Relaxed surfaces of Ho6WO12 (R-3)

Miller indices refer to the conventional cell with roughly a = 9.7 Å, c = 9.3 Å. A slab's termination, or an adsorbate's site, needn't be the most stable one. Unless it was free, the lattice is the bulk crystal's, which may come from another functional.

A (0001) slab (24 Ho, 48 O and 4 W atoms), relaxed in r2SCAN:
76
Lattice="9.6989 0 0 4.8494 8.3995 0 0 0 26.6771" pbc="T T F"
O 1.63 0.375 7.782
O 8.56 1.224 7.782
O 4.359 6.801 7.782
O 10.91 4.072 8.105
O 7.771 5.314 8.105
O 10.416 7.412 8.105
W 0 0 8.603
Ho 8.881 3.487 8.57
Ho 11.938 5.948 8.57
Ho 8.278 7.365 8.57
Ho 6.356 0.899 8.985
Ho 2.45 2.446 8.985
Ho 5.742 5.055 8.985
O 4.08 0.994 9.274
O 6.798 3.037 9.274
O 3.67 4.369 9.274
O 10.191 1.593 9.799
O 5.983 7.177 9.799
O 12.923 8.029 9.799
O 9.111 4.073 10.759
O 11.315 5.854 10.759
O 8.671 6.872 10.759
O 6.08 1.159 11.167
O 2.813 2.554 11.167
O 5.655 4.686 11.167
Ho 3.992 0.692 11.543
Ho 7.103 3.112 11.543
Ho 3.452 4.596 11.543
W 9.699 5.6 11.846
Ho 10.497 2.129 12.003
Ho 6.294 6.643 12.003
Ho 12.305 8.027 12.003
O 2.005 0.298 12.415
O 8.438 1.588 12.415
O 4.105 6.514 12.415
O 10.74 4.367 12.863
O 8.111 5.315 12.863
O 10.246 7.118 12.863
O 4.302 1.282 13.814
O 6.438 3.085 13.814
O 3.808 4.033 13.814
O 10.443 1.886 14.262
O 6.11 6.812 14.262
O 12.543 8.101 14.262
Ho 2.243 0.373 14.674
Ho 8.254 1.756 14.674
Ho 4.051 6.27 14.674
W 4.849 2.8 14.832
Ho 11.096 3.804 15.134
Ho 7.445 5.288 15.134
Ho 10.556 7.708 15.134
O 8.893 3.714 15.511
O 11.735 5.845 15.511
O 8.468 7.24 15.511
O 5.878 1.527 15.918
O 3.233 2.546 15.918
O 5.438 4.326 15.918
O 1.626 0.37 16.879
O 8.566 1.223 16.879
O 4.357 6.807 16.879
O 10.878 4.031 17.403
O 7.751 5.363 17.403
O 10.468 7.405 17.403
Ho 8.806 3.345 17.692
Ho 12.098 5.954 17.692
Ho 8.192 7.501 17.692
W 0 0 18.074
Ho 6.27 1.035 18.107
Ho 2.611 2.452 18.107
Ho 5.667 4.913 18.107
O 4.132 0.987 18.573
O 6.778 3.085 18.573
O 3.638 4.327 18.573
O 10.189 1.599 18.895
O 5.989 7.176 18.895
O 12.919 8.025 18.895

A (21-31) slab (24 Ho, 48 O and 4 W atoms), relaxed in r2SCAN:
76
Lattice="6.3925 0 0 2.8957 13.0864 0 0 0 26.5925" pbc="T T F"
O 6.418 7.62 7.691
O 3.093 9.307 7.859
O 6.107 11.44 7.953
O 3.058 5.865 8.08
O 0.431 0.295 8.305
O 2.801 1.624 8.431
Ho 4.396 7.603 8.442
Ho 7.295 9.543 8.432
Ho 7.365 13.008 8.676
Ho 4.09 10.985 8.807
Ho 3.923 4.056 8.852
Ho 7.464 6.128 8.868
W 1.072 1.89 9.031
O 1.447 3.731 8.956
O 5.555 2.358 9.15
O 5.397 5.615 9.415
O 8.306 11.211 9.526
O 5.271 9.278 9.667
O 8.01 8.008 10.039
O 4.137 0.152 10.777
O 1.234 1.616 10.807
O 3.916 3.917 10.966
O 4.1 11.457 11.042
O 1.36 5.721 11.307
Ho 5.072 2.002 11.533
O 3.744 7.116 11.507
Ho 5.432 5.584 11.633
Ho 8.348 11.548 11.68
W 1.98 7.569 11.823
Ho 4.923 9.522 11.817
Ho 2.008 3.597 11.969
Ho 5.191 12.999 12.101
O 2.501 9.336 12.238
O 6.422 7.795 12.267
O 6.25 3.579 12.479
O 6.364 11.145 12.528
O 6.218 0.372 12.832
O 3.253 1.88 12.755
O 5.07 5.647 13.837
O 2.105 7.155 13.76
O 2.073 3.948 14.113
O 4.854 9.467 14.064
O 4.797 12.817 14.326
O 8.718 11.277 14.355
Ho 6.027 7.614 14.491
Ho 6.315 3.929 14.624
Ho 6.295 11.091 14.775
W 9.239 13.044 14.77
Ho 2.871 9.065 14.912
Ho 2.891 1.943 14.96
O 4.579 0.411 15.086
Ho 3.251 5.524 15.06
O 0.57 1.805 15.286
O 4.407 3.609 15.627
O 7.118 9.156 15.55
O 7.089 5.91 15.786
O 4.185 7.375 15.816
O 3.209 12.605 16.553
O 5.948 11.335 16.925
O 2.913 9.401 17.067
O 2.926 1.911 17.178
O 2.768 5.168 17.442
O 6.876 3.795 17.636
W 7.251 5.636 17.561
Ho 0.859 1.398 17.724
Ho 4.4 3.47 17.741
Ho 7.129 9.627 17.786
Ho 3.854 7.605 17.917
O 5.522 5.902 18.161
Ho 3.924 11.07 18.161
Ho 6.822 13.009 18.15
O 7.892 7.231 18.288
O 5.264 1.661 18.512
O 5.111 9.173 18.64
O 8.125 11.305 18.734
O 4.801 12.993 18.902
